Relaxed structures: In0.5Ga0.5As0.3125P0.6875/In0.1875Al0.0625Ga0.75P on GaAs(110)

Each layer is strained to the substrate's lattice, and an alloy is one quasirandom cell.

A superlattice of the two layers (Al2As10Ga40In22P54), relaxed in r2SCAN:
128
Lattice="7.9917 0 0 0 11.302 0 0 0 31.7581" pbc="T T T"
P 2.099 9.859 0.94
As 1.991 4.078 1.007
In 3.986 5.721 1.009
P 5.888 9.834 1.01
Ga 3.989 11.277 1.031
In 7.99 11.267 1.015
In 7.99 5.74 1.064
As 5.989 4.128 1.196
Ga 2.074 2.727 3.033
P 3.992 1.322 3.055
P 7.875 7.216 3.1
In 1.992 8.577 3.118
Ga 5.985 8.601 3.051
As 7.975 1.45 3.161
Ga 5.894 2.754 3.192
As 4.098 7.084 3.218
As 2.085 4.207 4.96
P 5.979 9.987 4.981
Ga 4.015 0.031 5.078
Ga 7.944 0.018 5.116
Ga 4.065 5.582 5.139
In 7.894 5.621 5.065
P 1.986 10.104 5.119
P 5.875 4.081 5.163
P 7.865 1.355 7.035
P 3.999 6.951 7.042
P 4.09 1.25 7.139
In 2.012 2.701 7.083
Ga 5.943 2.696 7.097
P 7.982 7.069 7.126
In 2.037 8.525 7.091
In 5.948 8.536 7.083
Ga 4.03 0.014 9.206
In 7.948 0.005 9.174
As 5.983 3.981 9.189
In 4.024 5.648 9.203
In 7.931 5.675 9.217
P 2.104 9.971 9.169
As 1.978 4.098 9.272
P 5.876 9.864 9.264
P 3.998 1.339 11.225
P 7.867 7.207 11.219
As 7.979 1.442 11.347
Ga 2.072 2.718 11.256
Ga 5.906 2.745 11.302
In 1.987 8.586 11.279
Ga 5.987 8.599 11.258
As 4.102 7.081 11.382
Ga 4.017 0.031 13.234
As 2.088 4.213 13.159
In 7.9 5.624 13.19
P 5.979 9.978 13.185
Ga 7.95 0.02 13.315
P 5.88 4.09 13.264
Ga 4.068 5.584 13.311
P 1.996 10.083 13.316
P 7.878 1.415 15.209
P 4.097 1.267 15.281
In 2.04 2.751 15.307
Ga 5.935 2.761 15.251
P 4.009 6.851 15.296
P 7.991 7.058 15.251
In 2.068 8.478 15.275
In 5.935 8.493 15.259
P 5.9 4.118 17.219
Ga 4.027 0.009 17.325
In 7.981 0.007 17.303
Al 4.018 5.587 17.302
In 7.972 5.599 17.297
P 2.098 4.202 17.39
P 2.111 9.914 17.362
P 5.899 9.874 17.389
Ga 5.981 2.833 19.213
P 4.008 7.076 19.195
Ga 2.045 8.48 19.237
P 4.009 1.437 19.252
P 0.013 1.532 19.317
Ga 2.037 2.831 19.308
P 0.016 7.186 19.274
Ga 5.975 8.475 19.289
P 6.003 4.386 21.016
Ga 0.03 5.714 21.127
Ga 3.996 5.688 21.116
P 2.024 9.901 21.134
Ga 0.036 11.291 21.126
Ga 3.992 11.272 21.134
P 2.025 4.302 21.179
P 5.997 9.938 21.17
P 0.113 1.439 22.982
In 5.977 2.819 23.01
P 0.01 7.179 22.997
Ga 2.042 8.481 23.046
P 3.916 1.328 23.07
Ga 2.047 2.82 23.056
P 4.008 7.071 23.054
Ga 5.972 8.488 23.061
P 2.108 4.181 25.009
In 0.026 5.659 25.024
Al 3.99 5.665 25.002
P 2.098 9.815 25.016
P 5.906 9.837 25.022
In 0.02 11.278 25.028
Ga 3.987 11.275 25.037
P 5.901 4.261 25.083
P 3.987 7.082 26.922
P 4.002 1.424 26.968
P 0.001 1.543 27.02
Ga 2.035 2.841 26.973
Ga 5.965 2.856 26.981
P 0.015 7.192 27.031
Ga 2.036 8.472 26.956
Ga 5.963 8.48 26.975
P 5.991 4.382 28.811
Ga 3.988 5.689 28.835
P 2.007 9.928 28.815
Ga 0.018 11.289 28.815
P 2.015 4.295 28.872
Ga 0.018 5.709 28.877
P 5.992 9.948 28.856
Ga 3.986 11.277 28.863
P 0.096 1.383 30.689
Ga 2.013 2.763 30.714
P 0.002 7.193 30.743
P 3.995 7.173 30.685
Ga 2.015 8.526 30.734
P 3.91 1.32 30.809
In 5.986 2.77 30.76
Ga 5.977 8.522 30.767
